Orthorhombic LiLaVAs2 from first principles

The formula and the starting structure were drawn at random, so another structure may well be more stable.

GPAW relaxed the cell in PBEsol, with GPAW's PBE PAW data sets, plane waves to 500 eV, Gaussian smearing of 0.1 eV. That geometry also served for rSCAN (VASP). A copy was also relaxed with the machine-learned potential PET-OMat-S and LDA (Quantum ESPRESSO).

Computing times, on virtual CPUs of a shared Intel Xeon server
Method | k-points | One run
PBEsol (GPAW) | 9×9×7 | 97 s on 4 CPUs
LDA (Quantum ESPRESSO) | 9×9×7 | not given
rSCAN (VASP) | 9×9×7 | not given
PET-OMat-S | n/a | under 1 s on 1 CPU
One run is the wall time to compute the 5-atom cell from scratch, at fixed geometry with those k-points, plus any analysis of its bands, orbitals and charges, which differs between methods.

The density of states is a broadened average over interpolated bands, and can be 20% or more from the value at the Fermi level itself. Bulk LiLaVAs2 was computed with parallel spins. At its relaxed geometry under PBEsol, the lower of two antiparallel starts ends about 20 meV per magnetic atom higher, and no other order was tried.

data_LiLaVAs2
_symmetry_space_group_name_H-M 'Pmmm'
_symmetry_Int_Tables_number 47
_cell_length_a 4.048
_cell_length_b 4.126
_cell_length_c 5.731
_cell_angle_alpha 90
_cell_angle_beta 90
_cell_angle_gamma 90
loop_
_atom_site_label
_atom_site_fract_x
_atom_site_fract_y
_atom_site_fract_z
Li1 0.5 0.5 0
V1 0 0 0
As1 0.5 0 0.2657
La1 0 0.5 0.5

Formation energy (eV/atom): PBEsol gives −0.692, PET-OMat-S gives −0.694, LDA gives −0.686
Spin moment per atom (μB): PBEsol gives 0.42, rSCAN gives 0.49, LDA gives 0.34
Volume per atom (Å³): PBEsol gives 19.14, PET-OMat-S gives 19.81, LDA gives 18.45
Bulk modulus (GPa): PET-OMat-S gives 69
Density of states at E_F (states/eV per atom): PBEsol gives 0.62, rSCAN gives 0.47, LDA gives 0.66
Highest phonon at Γ (cm⁻¹): PBEsol gives 478, PET-OMat-S gives 441

It has no band gap in PBEsol, and the states at the Fermi level are mainly V d.

At 0 K, PBEsol finds no imaginary vibration at the zone centre, though PET-OMat-S finds a vibration that is very soft or unstable.